Relaxed surfaces of Ti2V3C4 (C2/m)

Miller indices refer to the conventional cell with roughly a = 9.8 Å, b = 3.0 Å, c = 7.3 Å, beta = 118.8°. A slab's termination, or an adsorbate's site, needn't be the most stable one. Unless it was free, the lattice is the bulk crystal's, which may come from another functional.

A (31-2) slab (20 C, 10 Ti and 15 V atoms), relaxed in r2SCAN:
45
Lattice="6.6105 0 0 -0.0374 6.6873 0 0 0 23.1747" pbc="T T F"
C 1.998 0.672 7.335
C 5.878 1.981 7.301
C 0.695 4.703 7.331
C 4.551 6.019 7.346
Ti 1.227 2.622 7.418
Ti 5.356 4.074 7.441
V 3.997 1.164 7.546
V 0.028 0.017 7.56
V 2.521 5.49 7.563
V 2.008 0.575 9.521
C 3.935 1.318 9.486
Ti 5.902 2.004 9.46
Ti 3.333 3.391 9.55
C 5.281 4.034 9.509
C 2.587 5.365 9.501
C -0.033 6.687 9.517
V 0.576 4.791 9.55
V 4.6 6.011 9.562
Ti 3.908 1.308 11.528
C 1.949 0.665 11.572
Ti 1.328 2.716 11.647
C 3.286 3.359 11.602
V 5.207 4.126 11.606
C 0.607 4.702 11.567
V 2.599 5.356 11.587
C 4.591 6.01 11.607
V -0.009 6.585 11.569
Ti 1.902 0.633 13.625
V 0.598 4.7 13.613
V 4.622 5.92 13.624
Ti 5.944 2.019 13.715
C 1.301 2.706 13.689
V 3.227 3.449 13.653
C 5.231 4.025 13.657
C 2.611 5.346 13.673
C 6.527 6.677 13.666
V 1.238 2.86 15.629
V 5.208 4.007 15.614
V 2.677 5.222 15.612
Ti 6.453 6.637 15.734
Ti 4.008 1.402 15.756
C 3.237 3.352 15.839
C 0.647 4.692 15.829
C 4.503 6.008 15.844
C 5.968 2.043 15.874

A (101) slab (20 C, 10 Ti and 15 V atoms), relaxed in r2SCAN:
45
Lattice="2.9592 0 0 0 14.7513 0 0 0 23.4191" pbc="T T F"
C 1.48 1.556 7.384
C 1.48 7.376 7.432
C 1.48 10.25 7.398
Ti 0 0.176 7.509
C 1.48 4.464 7.488
Ti 0 11.617 7.495
V 0 3.059 7.617
V 0 5.949 7.649
V 0 8.754 7.573
C 0 0.01 9.544
C 0 2.997 9.545
V 1.48 4.44 9.523
V 1.48 1.51 9.588
C 0 5.899 9.623
Ti 1.48 10.391 9.64
C 0 11.828 9.579
Ti 1.48 7.35 9.656
V 1.48 13.279 9.682
V 0 0.01 11.518
C 1.48 1.468 11.661
Ti 0 2.908 11.659
V 0 11.831 11.71
C 1.48 13.318 11.661
Ti 0 6.002 11.76
C 1.48 7.442 11.758
C 1.48 10.343 11.758
V 0 8.9 11.901
V 1.48 10.382 13.737
Ti 1.48 1.56 13.763
C 0 3.011 13.796
V 1.48 7.4 13.831
C 0 11.834 13.84
Ti 1.48 13.271 13.779
V 1.48 4.47 13.896
C 0 5.913 13.874
C 0 8.9 13.875
V 0 0.156 15.847
V 0 2.961 15.77
V 0 5.851 15.802
C 1.48 4.446 15.931
Ti 0 8.734 15.911
Ti 0 12.044 15.924
C 1.48 1.534 15.987
C 1.48 7.355 16.035
C 1.48 13.411 16.021

A (001) slab (8 C, 4 Ti and 6 V atoms), relaxed in r2SCAN:
18
Lattice="2.9592 0 0 -1.4796 4.8985 0 0 0 26.0511" pbc="T T F"
Ti 0 4.518 7.447
C 0 0.924 7.86
V 1.48 2.156 8.664
C 0 3.526 9.21
V 1.48 4.871 9.882
C 1.48 1.346 10.454
V 0 2.687 10.987
C 1.48 3.953 11.739
Ti 1.48 0.356 12.339
Ti 1.48 3.151 13.713
C 0 4.453 14.312
V 0 0.82 15.064
C 1.48 2.162 15.597
V 0 3.535 16.169
C 1.48 4.88 16.841
V 1.48 1.352 17.388
C 0 2.584 18.191
Ti 1.48 3.888 18.604

A (201) slab (16 C, 8 Ti and 12 V atoms), relaxed in r2SCAN:
36
Lattice="2.9592 0 0 1.4796 10.5477 0 0 0 25.9609" pbc="T T F"
Ti 1.48 8.282 7.424
C 2.959 6.952 7.6
V 1.48 5.502 8.087
C 2.959 4.138 8.199
V 1.48 2.771 8.702
C 2.959 1.297 8.812
V 2.959 10.476 9.189
C 1.48 8.963 9.373
Ti 2.959 7.56 9.745
Ti 2.959 4.541 10.375
C 1.48 3.125 10.655
V 2.959 1.674 10.824
C 1.48 0.269 11.12
V 1.48 9.377 11.456
C 2.959 7.917 11.804
V 1.48 6.521 12.242
C 2.959 5.079 12.42
Ti 1.48 3.677 12.729
Ti 1.48 0.639 13.232
C 1.48 9.785 13.541
V 2.959 8.343 13.718
C 1.48 6.948 14.157
V 2.959 5.488 14.505
C 1.48 4.048 14.841
V 2.959 2.643 15.137
C 1.48 1.192 15.306
Ti 1.48 10.323 15.586
Ti 1.48 7.305 16.216
C 2.959 5.901 16.588
V 1.48 4.388 16.772
C 2.959 3.02 17.149
V 1.48 1.546 17.259
C 2.959 0.178 17.762
V 2.959 9.362 17.874
C 1.48 7.912 18.361
Ti 2.959 6.583 18.537
